Relaxed structures: TaCoSn

In TaCoSn, one Ta atom in 8 was replaced by Ti, Mo or Hf. All runs used one cell of 24 atoms, in which the atoms and the lattice relaxed.

Ti substituting for Ta in TaCoSn (F-43m), 1 in 8, spin-polarized, relaxed in r2SCAN (VASP):
{"group": "F-43m", "cell": {"a": 11.841}, "sites": [["Co", "16e", 0.1248, 0.1248, 0.6248], ["Co", "16e", 0.1263, 0.1263, 0.1263], ["Sn", "4c", 0.25, 0.25, 0.25], ["Sn", "4d", 0.25, 0.25, 0.75], ["Sn", "24f", 0, 0, 0.2483], ["Ta", "4b", 0, 0, 0.5], ["Ta", "24g", 0.0001, 0.25, 0.25], ["Ti", "4a", 0, 0, 0]]}

Ti substituting for Ta in TaCoSn (F-43m), 1 in 8, spin-polarized, relaxed in PBEsol (VASP):
{"group": "F-43m", "cell": {"a": 11.776}, "sites": [["Co", "16e", 0.1248, 0.1248, 0.6248], ["Co", "16e", 0.1262, 0.1262, 0.1262], ["Sn", "4c", 0.25, 0.25, 0.25], ["Sn", "4d", 0.25, 0.25, 0.75], ["Sn", "24f", 0, 0, 0.2482], ["Ta", "4b", 0, 0, 0.5], ["Ta", "24g", 0.0001, 0.25, 0.25], ["Ti", "4a", 0, 0, 0]]}

Mo substituting for Ta in TaCoSn (F-43m), 1 in 8, spin-polarized, relaxed in r2SCAN (VASP):
{"group": "F-43m", "cell": {"a": 11.827}, "sites": [["Co", "16e", 0.1239, 0.1239, 0.1239], ["Co", "16e", 0.1251, 0.1251, 0.6251], ["Mo", "4a", 0, 0, 0], ["Sn", "4c", 0.25, 0.25, 0.25], ["Sn", "4d", 0.25, 0.25, 0.75], ["Sn", "24f", 0, 0, 0.2494], ["Ta", "4b", 0, 0, 0.5], ["Ta", "24g", 0.0005, 0.25, 0.75]]}

Mo substituting for Ta in TaCoSn (F-43m), 1 in 8, spin-polarized, relaxed in PBEsol (VASP):
{"group": "F-43m", "cell": {"a": 11.762}, "sites": [["Co", "16e", 0.1241, 0.1241, 0.1241], ["Co", "16e", 0.125, 0.125, 0.625], ["Mo", "4a", 0, 0, 0], ["Sn", "4c", 0.25, 0.25, 0.25], ["Sn", "4d", 0.25, 0.25, 0.75], ["Sn", "24f", 0, 0, 0.2492], ["Ta", "4b", 0, 0, 0.5], ["Ta", "24g", 0.0004, 0.25, 0.75]]}

Hf substituting for Ta in TaCoSn (F-43m), 1 in 8, spin-polarized, relaxed in r2SCAN (VASP):
{"group": "F-43m", "cell": {"a": 11.88}, "sites": [["Co", "16e", 0.125, 0.125, 0.625], ["Co", "16e", 0.1275, 0.1275, 0.1275], ["Hf", "4a", 0, 0, 0], ["Sn", "4c", 0.25, 0.25, 0.25], ["Sn", "4d", 0.25, 0.25, 0.75], ["Sn", "24f", 0, 0, 0.2508], ["Ta", "4b", 0, 0, 0.5], ["Ta", "24g", 0.0002, 0.25, 0.25]]}

Hf substituting for Ta in TaCoSn (F-43m), 1 in 8, spin-polarized, relaxed in PBEsol (VASP):
{"group": "F-43m", "cell": {"a": 11.815}, "sites": [["Co", "16e", 0.125, 0.125, 0.625], ["Co", "16e", 0.1274, 0.1274, 0.1274], ["Hf", "4a", 0, 0, 0], ["Sn", "4c", 0.25, 0.25, 0.25], ["Sn", "4d", 0.25, 0.25, 0.75], ["Sn", "24f", 0, 0, 0.2508], ["Ta", "4b", 0, 0, 0.5], ["Ta", "24g", 0.0002, 0.25, 0.25]]}
